Relaxed structures from a DFT study of W (Im-3m); in shear on (110) along [1-10]

They can include metastable forms, forms that only their symmetry keeps from distorting, and reference structures, such as a clean host or a free molecule. Many lattices were held, and may come from another functional.

The crystal (W), relaxed in r2SCAN with its shear strain held at 1.4% and its other strains free:
{"group": "Immm", "cell": {"a": 3.145, "b": 3.167, "c": 3.189}, "sites": [["W", "2a", 0, 0, 0]]}

The crystal (W), relaxed in r2SCAN with its shear strain held at 3.5% and its other strains free:
{"group": "C2/m", "cell": {"a": 4.479, "b": 3.165, "c": 3.113, "beta": 133.96}, "sites": [["W", "2a", 0, 0, 0]]}

The crystal (W), relaxed in r2SCAN with its shear strain held at 7% and its other strains free:
{"group": "C2/m", "cell": {"a": 4.479, "b": 3.161, "c": 3.064, "beta": 132.83}, "sites": [["W", "2a", 0, 0, 0]]}

The crystal (W), relaxed in r2SCAN with its shear strain held at 10.5% and its other strains free:
{"group": "C2/m", "cell": {"a": 4.478, "b": 3.155, "c": 3.018, "beta": 131.6}, "sites": [["W", "2a", 0, 0, 0]]}

The crystal (W), relaxed in r2SCAN with its shear strain held at 14% and its other strains free:
{"group": "C2/m", "cell": {"a": 4.47, "b": 3.145, "c": 2.978, "beta": 130.18}, "sites": [["W", "2a", 0, 0, 0]]}

The crystal (W), relaxed in r2SCAN with its shear strain held at 21% and its other strains free:
{"group": "C2/m", "cell": {"a": 4.419, "b": 3.128, "c": 2.91, "beta": 126.71}, "sites": [["W", "2a", 0, 0, 0]]}

The crystal (W), relaxed in r2SCAN with its shear strain held at 19.25% and its other strains free:
{"group": "C2/m", "cell": {"a": 4.434, "b": 3.13, "c": 2.926, "beta": 127.61}, "sites": [["W", "2a", 0, 0, 0]]}

The crystal (W), relaxed in r2SCAN with its shear strain held at 17.5% and its other strains free:
{"group": "C2/m", "cell": {"a": 4.447, "b": 3.135, "c": 2.942, "beta": 128.5}, "sites": [["W", "2a", 0, 0, 0]]}

The crystal (W), relaxed in r2SCAN with its shear strain held at 15.75% and its other strains free:
{"group": "C2/m", "cell": {"a": 4.46, "b": 3.139, "c": 2.96, "beta": 129.36}, "sites": [["W", "2a", 0, 0, 0]]}

The crystal (W), relaxed in PBEsol with its shear strain held at 1.4% and its other strains free:
{"group": "Immm", "cell": {"a": 3.132, "b": 3.153, "c": 3.176}, "sites": [["W", "2a", 0, 0, 0]]}

The crystal (W), relaxed in PBEsol with its shear strain held at 3.5% and its other strains free:
{"group": "C2/m", "cell": {"a": 4.46, "b": 3.152, "c": 3.1, "beta": 133.96}, "sites": [["W", "2a", 0, 0, 0]]}

The crystal (W), relaxed in PBEsol with its shear strain held at 7% and its other strains free:
{"group": "C2/m", "cell": {"a": 4.46, "b": 3.149, "c": 3.051, "beta": 132.83}, "sites": [["W", "2a", 0, 0, 0]]}

The crystal (W), relaxed in PBEsol with its shear strain held at 10.5% and its other strains free:
{"group": "C2/m", "cell": {"a": 4.459, "b": 3.141, "c": 3.006, "beta": 131.59}, "sites": [["W", "2a", 0, 0, 0]]}

The crystal (W), relaxed in PBEsol with its shear strain held at 14% and its other strains free:
{"group": "C2/m", "cell": {"a": 4.454, "b": 3.131, "c": 2.966, "beta": 130.21}, "sites": [["W", "2a", 0, 0, 0]]}

The crystal (W), relaxed in PBEsol with its shear strain held at 17.5% and its other strains free:
{"group": "C2/m", "cell": {"a": 4.436, "b": 3.119, "c": 2.931, "beta": 128.59}, "sites": [["W", "2a", 0, 0, 0]]}

The crystal (W), relaxed in PBEsol with its shear strain held at 21% and its other strains free:
{"group": "C2/m", "cell": {"a": 4.41, "b": 3.107, "c": 2.901, "beta": 126.78}, "sites": [["W", "2a", 0, 0, 0]]}

The crystal (W), relaxed in PBEsol with its shear strain held at 19.25% and its other strains free:
{"group": "C2/m", "cell": {"a": 4.423, "b": 3.114, "c": 2.915, "beta": 127.69}, "sites": [["W", "2a", 0, 0, 0]]}

The crystal (W), relaxed in PBEsol with its shear strain held at 16.52% and its other strains free:
{"group": "C2/m", "cell": {"a": 4.442, "b": 3.122, "c": 2.94, "beta": 129.06}, "sites": [["W", "2a", 0, 0, 0]]}

The crystal (W), relaxed in RPBE with its shear strain held at 1.4% and its other strains free:
{"group": "Immm", "cell": {"a": 3.174, "b": 3.195, "c": 3.218}, "sites": [["W", "2a", 0, 0, 0]]}

The crystal (W), relaxed in RPBE with its shear strain held at 3.5% and its other strains free:
{"group": "C2/m", "cell": {"a": 4.52, "b": 3.194, "c": 3.142, "beta": 133.96}, "sites": [["W", "2a", 0, 0, 0]]}

The crystal (W), relaxed in RPBE with its shear strain held at 7% and its other strains free:
{"group": "C2/m", "cell": {"a": 4.52, "b": 3.19, "c": 3.092, "beta": 132.83}, "sites": [["W", "2a", 0, 0, 0]]}

The crystal (W), relaxed in RPBE with its shear strain held at 10.5% and its other strains free:
{"group": "C2/m", "cell": {"a": 4.52, "b": 3.183, "c": 3.046, "beta": 131.61}, "sites": [["W", "2a", 0, 0, 0]]}

The crystal (W), relaxed in RPBE with its shear strain held at 14% and its other strains free:
{"group": "C2/m", "cell": {"a": 4.516, "b": 3.172, "c": 3.006, "beta": 130.23}, "sites": [["W", "2a", 0, 0, 0]]}

The crystal (W), relaxed in RPBE with its shear strain held at 21% and its other strains free:
{"group": "C2/m", "cell": {"a": 4.473, "b": 3.149, "c": 2.939, "beta": 126.83}, "sites": [["W", "2a", 0, 0, 0]]}

The crystal (W), relaxed in RPBE with its shear strain held at 19.25% and its other strains free:
{"group": "C2/m", "cell": {"a": 4.487, "b": 3.153, "c": 2.955, "beta": 127.73}, "sites": [["W", "2a", 0, 0, 0]]}

The crystal (W), relaxed in RPBE with its shear strain held at 17.5% and its other strains free:
{"group": "C2/m", "cell": {"a": 4.498, "b": 3.159, "c": 2.971, "beta": 128.6}, "sites": [["W", "2a", 0, 0, 0]]}

The crystal (W), relaxed in RPBE with its shear strain held at 15.75% and its other strains free:
{"group": "C2/m", "cell": {"a": 4.507, "b": 3.166, "c": 2.988, "beta": 129.44}, "sites": [["W", "2a", 0, 0, 0]]}
